Relaxed structures: P63/mmc Zr(0001) on P-3m1 Nd2O2S(0001)

13 cells of Zr(0001) on 9 of Nd2O2S(0001), with [52-70] along [11-20]; the film is strained by +1.8% and +1.8% in the plane and −1.0% along its normal. The learned potential PET-MAD placed the film on the substrate, for up to three pairs of terminations. DFT then relaxed up to 6 Å on each side of the interface, with the rest of the substrate held and the rest of the film rigid, and the same atoms of each slab alone.

The interface (Nd54O54S27Zr65), relaxed in r2SCAN+rVV10:
200
Lattice="11.8727 0 0 -5.9364 10.2821 0 0 0 44.8" pbc="T T F"
O -0.005 2.282 6.736
O 3.953 2.282 6.736
O 7.911 2.282 6.736
O -1.983 5.71 6.736
O 1.974 5.71 6.736
O 5.932 5.71 6.736
O -3.962 9.137 6.736
O -0.005 9.137 6.736
O 3.953 9.137 6.736
Nd 1.973 1.139 7.334
Nd 5.931 1.139 7.334
Nd 9.888 1.139 7.334
Nd -0.006 4.567 7.334
Nd 3.952 4.567 7.334
Nd 7.91 4.567 7.334
Nd -1.984 7.994 7.334
Nd 1.973 7.994 7.334
Nd 5.931 7.994 7.334
S 3.954 0.002 9.327
S 7.911 0.002 9.327
S 11.869 0.002 9.327
S 1.975 3.429 9.327
S 5.933 3.429 9.327
S 9.89 3.429 9.327
S -0.004 6.856 9.327
S 3.954 6.856 9.327
S 7.911 6.856 9.327
Nd -0.007 2.282 11.306
Nd 3.951 2.282 11.306
Nd 7.908 2.282 11.306
Nd -1.986 5.709 11.306
Nd 1.972 5.709 11.306
Nd 5.929 5.709 11.306
Nd -3.965 9.137 11.306
Nd -0.007 9.137 11.306
Nd 3.951 9.137 11.306
O 1.979 1.143 11.979
O 5.936 1.143 11.979
O 9.894 1.143 11.979
O 0 4.57 11.979
O 3.958 4.57 11.979
O 7.915 4.57 11.979
O -1.979 7.997 11.979
O 1.979 7.997 11.979
O 5.936 7.997 11.979
O 0 2.285 13.736
O 3.958 2.285 13.736
O 7.915 2.285 13.736
O -1.979 5.712 13.736
O 1.979 5.712 13.736
O 5.936 5.712 13.736
O -3.958 9.14 13.736
O 0 9.14 13.736
O 3.958 9.14 13.736
Nd 1.979 1.143 14.352
Nd 5.936 1.143 14.352
Nd 9.894 1.143 14.352
Nd 0 4.57 14.352
Nd 3.958 4.57 14.352
Nd 7.915 4.57 14.352
Nd -1.979 7.997 14.352
Nd 1.979 7.997 14.352
Nd 5.936 7.997 14.352
S 0 0 16.262
S 3.958 0 16.262
S 7.915 0 16.262
S -1.979 3.427 16.262
S 1.979 3.427 16.262
S 5.936 3.427 16.262
S -3.958 6.855 16.262
S 0 6.855 16.262
S 3.958 6.855 16.262
Nd 0 2.285 18.171
Nd 3.958 2.285 18.171
Nd 7.915 2.285 18.171
Nd -1.979 5.712 18.171
Nd 1.979 5.712 18.171
Nd 5.936 5.712 18.171
Nd -3.958 9.14 18.171
Nd 0 9.14 18.171
Nd 3.958 9.14 18.171
O 1.979 1.143 18.787
O 5.936 1.143 18.787
O 9.894 1.143 18.787
O 0 4.57 18.787
O 3.958 4.57 18.787
O 7.915 4.57 18.787
O -1.979 7.997 18.787
O 1.979 7.997 18.787
O 5.936 7.997 18.787
O 0 2.285 20.544
O 3.958 2.285 20.544
O 7.915 2.285 20.544
O -1.979 5.712 20.544
O 1.979 5.712 20.544
O 5.936 5.712 20.544
O -3.958 9.14 20.544
O 0 9.14 20.544
O 3.958 9.14 20.544
Nd 0 4.566 21.149
Nd 3.961 4.572 21.149
Nd 1.976 7.999 21.149
Nd 1.979 1.14 21.168
Nd 5.936 1.144 21.16
Nd 9.893 1.141 21.16
Nd 7.917 4.569 21.16
Nd -1.981 7.998 21.169
Nd 5.938 7.999 21.168
S 2.003 3.381 23.005
S -0.05 6.858 23.005
S 3.988 6.899 23.003
S 7.884 0.039 23.058
S 5.984 3.436 23.059
S 9.874 3.38 23.058
S 0.001 0.002 23.162
S 7.913 6.854 23.162
S -1.978 10.279 23.159
Nd 1.985 5.713 24.684
Nd 4.088 2.337 24.877
Nd 7.913 2.285 24.949
Nd -1.988 5.573 24.877
Nd 3.843 9.225 24.877
Nd -0.039 2.317 24.956
Nd 5.931 5.666 24.961
Nd 0.041 9.158 24.958
Nd -3.955 9.138 25.187
O 0.152 4.607 25.538
O 3.861 4.678 25.545
O 1.931 7.856 25.54
O 2.054 1.476 25.602
O -1.733 7.766 25.605
O 5.598 7.893 25.607
O 6.309 1.038 26.402
O 9.792 1.518 26.412
O 7.634 4.294 26.411
Zr 2.343 1.868 27.606
Zr 0.371 4.587 27.59
Zr 3.754 4.884 27.597
Zr -1.535 7.317 27.611
Zr 1.806 7.665 27.591
Zr 5.116 7.944 27.614
Zr 8.25 0.449 27.655
Zr 6.152 2.904 27.664
Zr 9.33 3.495 27.654
Zr -0.502 1.049 27.939
Zr 7.251 5.896 27.948
Zr -0.823 10.187 27.943
Zr -3.961 9.137 28.319
Zr 4.654 1.6 30.236
Zr 7.911 2.282 30.173
Zr -2.918 5.434 30.232
Zr 4.186 10.087 30.242
Zr -0.768 3.062 30.303
Zr 2.384 3.866 30.306
Zr 5.631 4.656 30.302
Zr 0.182 6.278 30.298
Zr 3.363 6.977 30.302
Zr 1.057 9.402 30.298
Zr 1.5 0.767 30.43
Zr 6.497 7.765 30.434
Zr -2.062 8.594 30.429
Zr 8.368 0.441 32.832
Zr -0.308 1.232 32.832
Zr 2.889 2.023 32.832
Zr 6.085 2.814 32.832
Zr 9.282 3.605 32.832
Zr 0.606 4.396 32.832
Zr 3.802 5.187 32.832
Zr 6.999 5.978 32.832
Zr -1.678 6.769 32.832
Zr 1.519 7.56 32.832
Zr 4.715 8.351 32.832
Zr -3.961 9.142 32.832
Zr -0.764 9.932 32.832
Zr 1.517 0.708 35.423
Zr 4.714 1.498 35.423
Zr 7.91 2.289 35.423
Zr -0.766 3.08 35.423
Zr 2.431 3.871 35.423
Zr 5.627 4.662 35.423
Zr -3.049 5.453 35.423
Zr 0.147 6.244 35.423
Zr 3.344 7.035 35.423
Zr 6.54 7.826 35.423
Zr -2.136 8.617 35.423
Zr 1.061 9.408 35.423
Zr 4.257 10.199 35.423
Zr 8.366 0.435 37.828
Zr -0.311 1.226 37.828
Zr 2.886 2.017 37.828
Zr 6.082 2.808 37.828
Zr 9.279 3.599 37.828
Zr 0.603 4.389 37.828
Zr 3.799 5.18 37.828
Zr 6.996 5.971 37.828
Zr -1.681 6.762 37.828
Zr 1.516 7.553 37.828
Zr 4.712 8.344 37.828
Zr -3.964 9.135 37.828
Zr -0.767 9.926 37.828

The strained slab of P63/mmc Zr(0001) alone (Zr65), relaxed in r2SCAN+rVV10:
65
Lattice="11.8727 0 0 -5.9364 10.2821 0 0 0 23.04" pbc="T T F"
Zr 8.356 0.436 6.547
Zr -0.32 1.227 6.547
Zr 2.876 2.018 6.547
Zr 6.073 2.809 6.547
Zr 9.269 3.6 6.547
Zr 0.593 4.391 6.547
Zr 3.79 5.181 6.547
Zr 6.986 5.972 6.547
Zr -1.69 6.763 6.547
Zr 1.506 7.554 6.547
Zr 4.703 8.345 6.547
Zr -3.973 9.136 6.547
Zr -0.777 9.927 6.547
Zr 1.511 0.704 8.927
Zr 4.707 1.494 8.927
Zr 7.904 2.285 8.927
Zr -0.773 3.076 8.927
Zr 2.424 3.867 8.927
Zr 5.62 4.658 8.927
Zr -3.056 5.449 8.927
Zr 0.141 6.24 8.927
Zr 3.337 7.031 8.927
Zr 6.534 7.822 8.927
Zr -2.142 8.613 8.927
Zr 1.054 9.404 8.927
Zr 4.251 10.195 8.927
Zr 8.372 0.439 11.515
Zr -0.304 1.23 11.515
Zr 2.893 2.021 11.515
Zr 6.089 2.812 11.515
Zr 9.286 3.603 11.515
Zr 0.61 4.394 11.515
Zr 3.806 5.185 11.515
Zr 7.003 5.976 11.515
Zr -1.674 6.767 11.515
Zr 1.523 7.558 11.515
Zr 4.719 8.349 11.515
Zr -3.957 9.14 11.515
Zr -0.761 9.931 11.515
Zr 1.521 0.706 14.106
Zr 4.718 1.497 14.106
Zr 7.914 2.288 14.106
Zr -0.762 3.078 14.106
Zr 2.435 3.869 14.106
Zr 5.631 4.66 14.106
Zr -3.045 5.451 14.106
Zr 0.151 6.242 14.106
Zr 3.348 7.033 14.106
Zr 6.544 7.824 14.106
Zr -2.132 8.615 14.106
Zr 1.065 9.406 14.106
Zr 4.261 10.197 14.106
Zr 8.37 0.433 16.51
Zr -0.307 1.224 16.51
Zr 2.89 2.015 16.51
Zr 6.086 2.806 16.51
Zr 9.283 3.597 16.51
Zr 0.607 4.388 16.51
Zr 3.803 5.178 16.51
Zr 7 5.97 16.51
Zr -1.677 6.76 16.51
Zr 1.52 7.551 16.51
Zr 4.716 8.342 16.51
Zr -3.96 9.133 16.51
Zr -0.763 9.924 16.51
